Relaxed structures from a DFT study of TiF4 adsorbed on Ru(0001), with a full layer of H in fcc hollows

They can include metastable forms and reference structures, such as a clean host or a free molecule. Learned potentials proposed many of the starting structures, and made any amorphous part.

A slab (F4H16Ru64Ti), relaxed in r2SCAN+rVV10 with the first 32 atoms held:
85
Lattice="10.788 0 0 -5.394 9.3427 0 0 0 24" pbc="T T F"
Ru 0 1.557 5
Ru 2.697 1.557 5
Ru 5.394 1.557 5
Ru 8.091 1.557 5
Ru -1.349 3.893 5
Ru 1.349 3.893 5
Ru 4.045 3.893 5
Ru 6.743 3.893 5
Ru -2.697 6.229 5
Ru 0 6.229 5
Ru 2.697 6.229 5
Ru 5.394 6.229 5
Ru -4.045 8.564 5
Ru -1.349 8.564 5
Ru 1.349 8.564 5
Ru 4.045 8.564 5
Ru 1.349 0.779 7.126
Ru 4.045 0.779 7.126
Ru 6.743 0.779 7.126
Ru 9.44 0.779 7.126
Ru 0 3.114 7.126
Ru 2.697 3.114 7.126
Ru 5.394 3.114 7.126
Ru 8.091 3.114 7.126
Ru -1.349 5.45 7.126
Ru 1.349 5.45 7.126
Ru 4.045 5.45 7.126
Ru 6.743 5.45 7.126
Ru -2.697 7.786 7.126
Ru 0 7.786 7.126
Ru 2.697 7.786 7.126
Ru 5.394 7.786 7.126
Ru 0.005 1.554 9.233
Ru 2.703 1.554 9.232
Ru 5.399 1.554 9.233
Ru 8.096 1.554 9.232
Ru -1.343 3.89 9.233
Ru 1.353 3.89 9.233
Ru 4.051 3.891 9.23
Ru 6.748 3.89 9.234
Ru -2.692 6.226 9.233
Ru 0.005 6.226 9.232
Ru 2.702 6.226 9.233
Ru 5.399 6.225 9.232
Ru -4.04 8.561 9.231
Ru -1.343 8.561 9.232
Ru 1.354 8.561 9.232
Ru 4.05 8.561 9.231
Ru 1.358 0.774 11.337
Ru 4.053 0.774 11.338
Ru 6.75 0.774 11.338
Ru 9.447 0.774 11.337
Ru 0.009 3.111 11.337
Ru 2.706 3.11 11.336
Ru 5.401 3.111 11.338
Ru 8.097 3.111 11.335
Ru -1.34 5.445 11.338
Ru 1.357 5.445 11.337
Ru 4.054 5.445 11.338
Ru 6.75 5.446 11.338
Ru -2.689 7.782 11.338
Ru 0.008 7.781 11.337
Ru 2.705 7.781 11.337
Ru 5.402 7.78 11.336
H -1.334 2.321 12.37
H 1.367 2.324 12.365
H 4.057 2.329 12.373
H 6.744 2.327 12.369
H -2.686 4.671 12.373
H 0.01 4.671 12.373
H 2.705 4.665 12.374
H 5.406 4.664 12.375
H -4.035 7.002 12.374
H -1.339 7 12.373
H 1.36 7.001 12.373
H 4.056 7.002 12.374
H -5.377 9.336 12.364
H -2.688 9.337 12.375
H 0.011 9.338 12.374
H 2.705 9.338 12.373
F 0.242 2.965 14.842
F 9.737 0.388 14.853
F 8.15 2.796 14.87
Ti -1.144 2.05 15.399
F -1.125 2.047 17.145

A slab (F4H16Ru64Ti), relaxed in rev-vdW-DF2 with the first 32 atoms held:
85
Lattice="10.8452 0 0 -5.4226 9.3922 0 0 0 24.1272" pbc="T T F"
Ru 0 1.565 5.027
Ru 2.711 1.565 5.027
Ru 5.423 1.565 5.027
Ru 8.134 1.565 5.027
Ru -1.356 3.914 5.027
Ru 1.356 3.914 5.027
Ru 4.066 3.914 5.027
Ru 6.779 3.914 5.027
Ru -2.711 6.262 5.027
Ru 0 6.262 5.027
Ru 2.711 6.262 5.027
Ru 5.423 6.262 5.027
Ru -4.066 8.609 5.027
Ru -1.356 8.609 5.027
Ru 1.356 8.609 5.027
Ru 4.066 8.609 5.027
Ru 1.356 0.783 7.164
Ru 4.066 0.783 7.164
Ru 6.779 0.783 7.164
Ru 9.49 0.783 7.164
Ru 0 3.131 7.164
Ru 2.711 3.131 7.164
Ru 5.423 3.131 7.164
Ru 8.134 3.131 7.164
Ru -1.356 5.479 7.164
Ru 1.356 5.479 7.164
Ru 4.066 5.479 7.164
Ru 6.779 5.479 7.164
Ru -2.711 7.827 7.164
Ru 0 7.827 7.164
Ru 2.711 7.827 7.164
Ru 5.423 7.827 7.164
Ru 0.005 1.563 9.281
Ru 2.716 1.563 9.281
Ru 5.428 1.563 9.28
Ru 8.139 1.563 9.281
Ru -1.351 3.91 9.28
Ru 1.361 3.911 9.281
Ru 4.072 3.911 9.281
Ru 6.784 3.91 9.281
Ru -2.706 6.259 9.281
Ru 0.005 6.258 9.28
Ru 2.716 6.259 9.281
Ru 5.428 6.258 9.28
Ru -4.062 8.607 9.281
Ru -1.35 8.607 9.281
Ru 1.361 8.607 9.281
Ru 4.072 8.607 9.281
Ru 1.361 0.78 11.394
Ru 4.075 0.78 11.394
Ru 6.785 0.779 11.396
Ru 9.496 0.779 11.396
Ru 0.006 3.127 11.396
Ru 2.718 3.127 11.396
Ru 5.43 3.127 11.396
Ru 8.141 3.127 11.396
Ru -1.349 5.475 11.396
Ru 1.362 5.475 11.396
Ru 4.074 5.475 11.396
Ru 6.785 5.475 11.396
Ru -2.704 7.822 11.394
Ru 0.007 7.823 11.396
Ru 2.718 7.823 11.396
Ru 5.43 7.823 11.396
H -1.346 2.342 12.441
H 1.365 2.347 12.439
H 4.076 2.346 12.439
H 6.786 2.342 12.441
H -2.702 4.692 12.441
H 0.009 4.691 12.441
H 2.721 4.69 12.441
H 5.432 4.691 12.441
H -4.061 7.038 12.439
H -1.343 7.038 12.439
H 1.364 7.04 12.441
H 4.077 7.04 12.441
H -5.416 9.385 12.439
H -2.701 9.387 12.433
H 0.012 9.385 12.439
H 2.721 9.388 12.441
F 1.295 0.831 15.049
F 4.185 0.831 15.049
F -2.683 7.72 15.05
Ti -2.683 9.389 15.613
F -2.683 9.39 17.37

A slab (F4H16Ru64Ti), relaxed in vdW-DF2 with the first 32 atoms held:
85
Lattice="11.1785 0 0 -5.5893 9.6809 0 0 0 24.8688" pbc="T T F"
Ru 0 1.613 5.181
Ru 2.795 1.613 5.181
Ru 5.589 1.613 5.181
Ru 8.384 1.613 5.181
Ru -1.398 4.034 5.181
Ru 1.398 4.034 5.181
Ru 4.191 4.034 5.181
Ru 6.987 4.034 5.181
Ru -2.795 6.455 5.181
Ru 0 6.455 5.181
Ru 2.795 6.455 5.181
Ru 5.589 6.455 5.181
Ru -4.191 8.874 5.181
Ru -1.398 8.874 5.181
Ru 1.398 8.874 5.181
Ru 4.191 8.874 5.181
Ru 1.398 0.807 7.384
Ru 4.191 0.807 7.384
Ru 6.987 0.807 7.384
Ru 9.782 0.807 7.384
Ru 0 3.227 7.384
Ru 2.795 3.227 7.384
Ru 5.589 3.227 7.384
Ru 8.384 3.227 7.384
Ru -1.398 5.647 7.384
Ru 1.398 5.647 7.384
Ru 4.191 5.647 7.384
Ru 6.987 5.647 7.384
Ru -2.795 8.068 7.384
Ru 0 8.068 7.384
Ru 2.795 8.068 7.384
Ru 5.589 8.068 7.384
Ru 0.005 1.611 9.566
Ru 2.8 1.611 9.566
Ru 5.595 1.611 9.566
Ru 8.389 1.611 9.566
Ru -1.392 4.03 9.566
Ru 1.403 4.031 9.566
Ru 4.198 4.031 9.566
Ru 6.992 4.03 9.566
Ru -2.789 6.451 9.566
Ru 0.006 6.451 9.566
Ru 2.8 6.451 9.566
Ru 5.595 6.451 9.566
Ru -4.187 8.871 9.566
Ru -1.391 8.871 9.566
Ru 1.403 8.871 9.566
Ru 4.197 8.871 9.566
Ru 1.402 0.804 11.744
Ru 4.2 0.804 11.744
Ru 6.993 0.803 11.747
Ru 9.787 0.803 11.747
Ru 0.006 3.224 11.747
Ru 2.801 3.224 11.748
Ru 5.596 3.224 11.747
Ru 8.39 3.224 11.747
Ru -1.391 5.644 11.747
Ru 1.403 5.644 11.747
Ru 4.199 5.644 11.746
Ru 6.993 5.644 11.746
Ru -2.788 8.062 11.744
Ru 0.007 8.064 11.747
Ru 2.801 8.064 11.747
Ru 5.596 8.064 11.748
H -1.39 2.416 12.769
H 1.405 2.422 12.767
H 4.197 2.421 12.767
H 6.992 2.416 12.769
H -2.789 4.838 12.769
H 0.006 4.837 12.769
H 2.801 4.836 12.769
H 5.596 4.837 12.769
H -4.19 7.256 12.767
H -1.387 7.257 12.767
H 1.403 7.258 12.769
H 4.199 7.258 12.769
H -2.788 9.677 12.765
H 0.009 9.674 12.767
H 2.801 9.678 12.769
H 5.592 9.674 12.767
F 1.34 0.842 15.42
F 4.269 0.843 15.423
F -2.784 7.987 15.423
Ti -2.785 9.678 15.995
F -2.787 9.679 17.776
